Relaxed point defects in CaPd3 (P63/mmc)

Each is one defect in a periodic cell, named by the atoms that it adds and removes. Nearby atoms may have rearranged, and its site needn't be the most stable one. Unless it was free, the lattice is the bulk crystal's, which may come from another functional.

One interstitial H atom (Ca4HPd12), relaxed in r2SCAN with the lattice free:
17
Lattice="2.9377 5.0882 0 2.9377 -5.0882 0 0 0 -9.375" pbc="T T T"
Ca 2.948 -1.642 -8.249
Pd 1.426 0.872 -8.21
Pd 4.47 0.872 -8.21
Pd 2.948 3.508 -8.21
Pd 2.948 -3.445 -5.857
H 2.948 -1.642 -5.857
Pd 1.386 -0.74 -5.857
Pd 4.51 -0.74 -5.857
Ca 2.948 1.75 -5.857
Ca 2.948 -1.642 -3.464
Pd 1.426 0.872 -3.503
Pd 4.47 0.872 -3.503
Pd 2.948 3.508 -3.503
Pd 2.948 -3.416 -1.169
Pd 1.412 -0.755 -1.169
Pd 4.485 -0.755 -1.169
Ca 2.948 1.75 -1.169
